Relaxed structures from a DFT study of CH3CHCH2 adsorbed on Ru(10-15)

They can include metastable forms and reference structures, such as a clean host or a free molecule. Learned potentials proposed many of the starting structures, and made any amorphous part.

A slab (C3H6Ru80), relaxed in rev-vdW-DF2 with the first 40 atoms held:
89
Lattice="12.5651 0 0 -1.1695 10.7792 0 0 0 25" pbc="T T F"
Ru 6.883 0.747 6
Ru 6.591 3.442 6
Ru 6.299 6.136 6
Ru 6.006 8.831 6
Ru 0.308 0.034 6.134
Ru 0.016 2.728 6.134
Ru -0.276 5.423 6.134
Ru -0.569 8.118 6.134
Ru 4.544 1.856 6.803
Ru 4.252 4.551 6.803
Ru 3.96 7.246 6.803
Ru 3.667 9.941 6.803
Ru 10.535 1.143 6.937
Ru 10.242 3.838 6.937
Ru 9.95 6.533 6.937
Ru 9.657 9.227 6.937
Ru 2.498 0.271 7.607
Ru 2.205 2.966 7.607
Ru 1.913 5.661 7.607
Ru 1.621 8.355 7.607
Ru 8.196 2.252 7.741
Ru 7.903 4.947 7.741
Ru 7.611 7.642 7.741
Ru 7.318 10.337 7.741
Ru 0.159 1.381 8.411
Ru -0.134 4.075 8.411
Ru -0.426 6.77 8.411
Ru -0.718 9.465 8.411
Ru 6.149 0.667 8.544
Ru 5.857 3.362 8.544
Ru 5.564 6.057 8.544
Ru 5.272 8.752 8.544
Ru 10.385 2.49 9.214
Ru 10.092 5.185 9.214
Ru 9.8 7.88 9.214
Ru 9.508 10.574 9.214
Ru 3.81 1.777 9.348
Ru 3.518 4.471 9.348
Ru 3.225 7.166 9.348
Ru 2.933 9.861 9.348
Ru 8.349 0.909 10.014
Ru 8.056 3.603 10.009
Ru 7.762 6.296 10.013
Ru 7.466 8.99 10.013
Ru 1.766 0.194 10.11
Ru 1.477 2.886 10.114
Ru 1.181 5.58 10.111
Ru 0.884 8.275 10.108
Ru 6.004 2.014 10.79
Ru 5.708 4.712 10.793
Ru 5.415 7.406 10.793
Ru 5.121 10.107 10.78
Ru 11.969 1.299 10.935
Ru 11.677 3.994 10.934
Ru 11.383 6.687 10.934
Ru 11.091 9.383 10.934
Ru 3.936 0.412 11.648
Ru 3.345 5.816 11.648
Ru 3.032 8.499 11.607
Ru 9.628 2.407 11.745
Ru 3.636 3.12 11.661
Ru 9.337 5.104 11.743
Ru 9.038 7.799 11.745
Ru 8.745 10.49 11.744
Ru 1.575 1.532 12.326
Ru 1.29 4.228 12.325
Ru 0.99 6.921 12.322
Ru 0.705 9.616 12.316
Ru 7.562 0.834 12.468
Ru 7.258 3.521 12.468
Ru 6.959 6.219 12.472
Ru 6.691 8.914 12.457
Ru 11.889 2.653 13.079
Ru 11.595 5.347 13.078
Ru 11.304 8.043 13.08
Ru 11.012 10.736 13.08
Ru 5.327 1.956 13.225
Ru 5.032 4.637 13.228
Ru 4.716 7.304 13.261
Ru 4.402 10.028 13.282
C 4.346 8.703 15.06
H 5.07 7.858 15.255
H 3.319 8.463 15.363
C 4.849 10.023 15.374
H 5.93 10.108 15.537
H 4.112 0.149 15.896
H 5.513 1.253 16.013
C 5.176 0.212 16.169
H 5.257 0.007 17.253

A slab (C3H6Ru80), relaxed in rev-vdW-DF2 with the first 40 atoms held:
89
Lattice="12.5651 0 0 -1.1695 10.7792 0 0 0 25" pbc="T T F"
Ru 6.883 0.747 6
Ru 6.591 3.442 6
Ru 6.299 6.136 6
Ru 6.006 8.831 6
Ru 0.308 0.034 6.134
Ru 0.016 2.728 6.134
Ru -0.276 5.423 6.134
Ru -0.569 8.118 6.134
Ru 4.544 1.856 6.803
Ru 4.252 4.551 6.803
Ru 3.96 7.246 6.803
Ru 3.667 9.941 6.803
Ru 10.535 1.143 6.937
Ru 10.242 3.838 6.937
Ru 9.95 6.533 6.937
Ru 9.657 9.227 6.937
Ru 2.498 0.271 7.607
Ru 2.205 2.966 7.607
Ru 1.913 5.661 7.607
Ru 1.621 8.355 7.607
Ru 8.196 2.252 7.741
Ru 7.903 4.947 7.741
Ru 7.611 7.642 7.741
Ru 7.318 10.337 7.741
Ru 0.159 1.381 8.411
Ru -0.134 4.075 8.411
Ru -0.426 6.77 8.411
Ru -0.718 9.465 8.411
Ru 6.149 0.667 8.544
Ru 5.857 3.362 8.544
Ru 5.564 6.057 8.544
Ru 5.272 8.752 8.544
Ru 10.385 2.49 9.214
Ru 10.092 5.185 9.214
Ru 9.8 7.88 9.214
Ru 9.508 10.574 9.214
Ru 3.81 1.777 9.348
Ru 3.518 4.471 9.348
Ru 3.225 7.166 9.348
Ru 2.933 9.861 9.348
Ru 8.346 0.908 10.008
Ru 8.056 3.601 10.008
Ru 7.765 6.294 10.01
Ru 7.471 8.986 10.006
Ru 1.764 0.193 10.114
Ru 1.475 2.882 10.122
Ru 1.182 5.581 10.117
Ru 0.892 8.272 10.113
Ru 6.003 2.015 10.793
Ru 5.709 4.71 10.795
Ru 5.419 7.404 10.796
Ru 5.126 10.1 10.794
Ru 11.976 1.302 10.925
Ru 11.675 3.997 10.942
Ru 11.388 6.689 10.938
Ru 11.097 9.383 10.954
Ru 3.928 0.426 11.648
Ru 3.63 3.122 11.647
Ru 3.341 5.813 11.647
Ru 3.057 8.507 11.641
Ru 9.627 2.406 11.736
Ru 9.334 5.105 11.742
Ru 9.048 7.797 11.726
Ru 8.749 10.498 11.723
Ru 1.57 1.524 12.332
Ru 1.28 4.229 12.327
Ru 0.994 6.93 12.325
Ru 0.75 9.609 12.314
Ru 7.55 0.821 12.469
Ru 7.258 3.514 12.471
Ru 6.964 6.21 12.471
Ru 6.674 8.907 12.47
Ru 11.86 2.662 13.084
Ru 11.591 5.359 13.086
Ru 11.332 8.051 13.118
Ru 11.034 10.724 13.128
Ru 5.32 1.941 13.229
Ru 5.028 4.635 13.231
Ru 4.741 7.33 13.231
Ru 4.449 10.025 13.229
H 9.043 10.232 14.87
H 10.686 8.444 15.044
C 11.082 9.504 14.99
C 10.083 10.539 15.032
H 10.871 1.857 15.435
H -0.56 9.63 15.562
C 11.432 1.003 15.866
H -0.075 1.288 15.964
H 11.029 0.854 16.885

A slab (C3H6Ru80), relaxed in rev-vdW-DF2 with the first 40 atoms held:
89
Lattice="12.5651 0 0 -1.1695 10.7792 0 0 0 25" pbc="T T F"
Ru 6.883 0.747 6
Ru 6.591 3.442 6
Ru 6.299 6.136 6
Ru 6.006 8.831 6
Ru 0.308 0.034 6.134
Ru 0.016 2.728 6.134
Ru -0.276 5.423 6.134
Ru -0.569 8.118 6.134
Ru 4.544 1.856 6.803
Ru 4.252 4.551 6.803
Ru 3.96 7.246 6.803
Ru 3.667 9.941 6.803
Ru 10.535 1.143 6.937
Ru 10.242 3.838 6.937
Ru 9.95 6.533 6.937
Ru 9.657 9.227 6.937
Ru 2.498 0.271 7.607
Ru 2.205 2.966 7.607
Ru 1.913 5.661 7.607
Ru 1.621 8.355 7.607
Ru 8.196 2.252 7.741
Ru 7.903 4.947 7.741
Ru 7.611 7.642 7.741
Ru 7.318 10.337 7.741
Ru 0.159 1.381 8.411
Ru -0.134 4.075 8.411
Ru -0.426 6.77 8.411
Ru -0.718 9.465 8.411
Ru 6.149 0.667 8.544
Ru 5.857 3.362 8.544
Ru 5.564 6.057 8.544
Ru 5.272 8.752 8.544
Ru 10.385 2.49 9.214
Ru 10.092 5.185 9.214
Ru 9.8 7.88 9.214
Ru 9.508 10.574 9.214
Ru 3.81 1.777 9.348
Ru 3.518 4.471 9.348
Ru 3.225 7.166 9.348
Ru 2.933 9.861 9.348
Ru 8.349 0.908 10.008
Ru 8.054 3.601 10.012
Ru 7.76 6.295 10.015
Ru 7.471 8.993 10.014
Ru 1.769 0.191 10.114
Ru 1.473 2.885 10.111
Ru 1.177 5.58 10.108
Ru 0.889 8.278 10.111
Ru 6 2.018 10.793
Ru 5.708 4.711 10.794
Ru 5.411 7.412 10.782
Ru 5.124 10.097 10.789
Ru 11.97 1.3 10.934
Ru 11.676 3.992 10.934
Ru 11.383 6.688 10.934
Ru 11.092 9.383 10.934
Ru 3.637 3.12 11.645
Ru 3.326 5.805 11.608
Ru 3.929 0.426 11.66
Ru 9.629 2.409 11.743
Ru 9.332 5.104 11.745
Ru 9.039 7.795 11.742
Ru 3.059 8.497 11.651
Ru 8.752 10.492 11.745
Ru 1.582 1.533 12.325
Ru 1.283 4.226 12.322
Ru 0.998 6.921 12.316
Ru 0.698 9.617 12.326
Ru 7.55 0.825 12.466
Ru 7.253 3.522 12.471
Ru 6.984 6.218 12.458
Ru 6.684 8.924 12.467
Ru 11.887 2.653 13.078
Ru 11.597 5.349 13.08
Ru 11.304 8.041 13.08
Ru 11.011 10.737 13.079
Ru 5.325 1.939 13.228
Ru 4.452 10.038 13.224
Ru 5.006 4.601 13.259
Ru 4.705 7.335 13.287
C 4.64 5.992 15.049
H 7.316 6.635 15.183
H 5.303 5.094 15.251
H 3.598 5.816 15.342
C 5.246 7.266 15.37
H 7.113 8.36 15.564
C 6.702 7.357 15.752
H 4.594 7.978 15.894
H 6.835 7.133 16.827

A slab (C3H6Ru80), relaxed in rev-vdW-DF2 with the first 40 atoms held:
89
Lattice="12.5651 0 0 -1.1695 10.7792 0 0 0 25" pbc="T T F"
Ru 6.883 0.747 6
Ru 6.591 3.442 6
Ru 6.299 6.136 6
Ru 6.006 8.831 6
Ru 0.308 0.034 6.134
Ru 0.016 2.728 6.134
Ru -0.276 5.423 6.134
Ru -0.569 8.118 6.134
Ru 4.544 1.856 6.803
Ru 4.252 4.551 6.803
Ru 3.96 7.246 6.803
Ru 3.667 9.941 6.803
Ru 10.535 1.143 6.937
Ru 10.242 3.838 6.937
Ru 9.95 6.533 6.937
Ru 9.657 9.227 6.937
Ru 2.498 0.271 7.607
Ru 2.205 2.966 7.607
Ru 1.913 5.661 7.607
Ru 1.621 8.355 7.607
Ru 8.196 2.252 7.741
Ru 7.903 4.947 7.741
Ru 7.611 7.642 7.741
Ru 7.318 10.337 7.741
Ru 0.159 1.381 8.411
Ru -0.134 4.075 8.411
Ru -0.426 6.77 8.411
Ru -0.718 9.465 8.411
Ru 6.149 0.667 8.544
Ru 5.857 3.362 8.544
Ru 5.564 6.057 8.544
Ru 5.272 8.752 8.544
Ru 10.385 2.49 9.214
Ru 10.092 5.185 9.214
Ru 9.8 7.88 9.214
Ru 9.508 10.574 9.214
Ru 3.81 1.777 9.348
Ru 3.518 4.471 9.348
Ru 3.225 7.166 9.348
Ru 2.933 9.861 9.348
Ru 8.346 0.909 10.008
Ru 8.059 3.602 10.011
Ru 7.763 6.293 10.007
Ru 7.469 8.992 10.007
Ru 1.765 0.188 10.121
Ru 1.476 2.884 10.114
Ru 1.184 5.583 10.115
Ru 0.888 8.276 10.112
Ru 6.004 2.016 10.793
Ru 5.71 4.71 10.794
Ru 5.417 7.406 10.794
Ru 5.123 10.102 10.795
Ru 11.97 1.29 10.946
Ru 11.675 4.003 10.938
Ru 11.39 6.692 10.947
Ru 11.099 9.382 10.949
Ru 3.923 0.425 11.649
Ru 3.639 3.124 11.642
Ru 3.348 5.812 11.642
Ru 3.055 8.512 11.643
Ru 9.633 2.406 11.743
Ru 9.337 5.112 11.743
Ru 9.039 7.8 11.713
Ru 8.752 10.501 11.71
Ru 1.57 1.533 12.331
Ru 1.289 4.231 12.32
Ru 1.022 6.913 12.32
Ru 0.717 9.619 12.327
Ru 7.548 0.822 12.47
Ru 7.259 3.516 12.472
Ru 6.965 6.214 12.469
Ru 6.669 8.904 12.469
Ru 11.877 2.683 13.083
Ru 11.623 5.331 13.082
Ru 11.062 10.754 13.128
Ru 5.322 1.941 13.228
Ru 5.033 4.637 13.232
Ru 4.74 7.329 13.23
Ru 11.315 8.034 13.158
Ru 4.449 10.029 13.231
H -0.571 7.54 14.844
H 9.322 8.633 14.761
C 10.309 9.091 14.902
H 10.487 0.231 15.142
C 10.301 10.531 15.077
C 11.342 8.231 15.551
H 12.217 0.173 15.764
H -0.45 8.812 16.072
H 10.896 7.474 16.212

A slab (C3H6Ru80), relaxed in rev-vdW-DF2 with the first 40 atoms held:
89
Lattice="12.5651 0 0 -1.1695 10.7792 0 0 0 25" pbc="T T F"
Ru 6.883 0.747 6
Ru 6.591 3.442 6
Ru 6.299 6.136 6
Ru 6.006 8.831 6
Ru 0.308 0.034 6.134
Ru 0.016 2.728 6.134
Ru -0.276 5.423 6.134
Ru -0.569 8.118 6.134
Ru 4.544 1.856 6.803
Ru 4.252 4.551 6.803
Ru 3.96 7.246 6.803
Ru 3.667 9.941 6.803
Ru 10.535 1.143 6.937
Ru 10.242 3.838 6.937
Ru 9.95 6.533 6.937
Ru 9.657 9.227 6.937
Ru 2.498 0.271 7.607
Ru 2.205 2.966 7.607
Ru 1.913 5.661 7.607
Ru 1.621 8.355 7.607
Ru 8.196 2.252 7.741
Ru 7.903 4.947 7.741
Ru 7.611 7.642 7.741
Ru 7.318 10.337 7.741
Ru 0.159 1.381 8.411
Ru -0.134 4.075 8.411
Ru -0.426 6.77 8.411
Ru -0.718 9.465 8.411
Ru 6.149 0.667 8.544
Ru 5.857 3.362 8.544
Ru 5.564 6.057 8.544
Ru 5.272 8.752 8.544
Ru 10.385 2.49 9.214
Ru 10.092 5.185 9.214
Ru 9.8 7.88 9.214
Ru 9.508 10.574 9.214
Ru 3.81 1.777 9.348
Ru 3.518 4.471 9.348
Ru 3.225 7.166 9.348
Ru 2.933 9.861 9.348
Ru 8.349 0.909 10.014
Ru 8.056 3.603 10.008
Ru 7.762 6.295 10.012
Ru 7.466 8.99 10.013
Ru 1.766 0.194 10.11
Ru 1.477 2.886 10.113
Ru 1.182 5.579 10.111
Ru 0.884 8.275 10.107
Ru 6.002 2.013 10.79
Ru 5.708 4.712 10.793
Ru 5.416 7.404 10.793
Ru 5.119 10.105 10.786
Ru 11.97 1.3 10.934
Ru 11.678 3.994 10.934
Ru 11.383 6.687 10.933
Ru 11.09 9.383 10.934
Ru 3.346 5.817 11.65
Ru 3.035 8.5 11.607
Ru 3.934 0.414 11.651
Ru 9.628 2.407 11.745
Ru 3.638 3.121 11.663
Ru 9.337 5.104 11.743
Ru 9.038 7.8 11.744
Ru 8.746 10.49 11.743
Ru 1.575 1.533 12.326
Ru 1.29 4.228 12.325
Ru 0.989 6.922 12.319
Ru 0.703 9.617 12.315
Ru 7.564 0.835 12.467
Ru 7.259 3.52 12.467
Ru 6.964 6.216 12.471
Ru 6.696 8.91 12.454
Ru 11.889 2.654 13.079
Ru 11.595 5.348 13.078
Ru 11.305 8.043 13.079
Ru 11.011 10.735 13.08
Ru 5.328 1.955 13.225
Ru 5.034 4.635 13.229
Ru 4.717 7.306 13.26
Ru 4.406 10.032 13.285
C 4.378 8.691 15.078
H 2.519 7.536 15.155
H 5.112 7.819 15.178
C 5.002 9.965 15.344
H 2.339 9.263 15.519
H 6.087 10.019 15.464
C 3.003 8.394 15.645
H 4.445 10.683 15.956
H 3.082 8.172 16.724
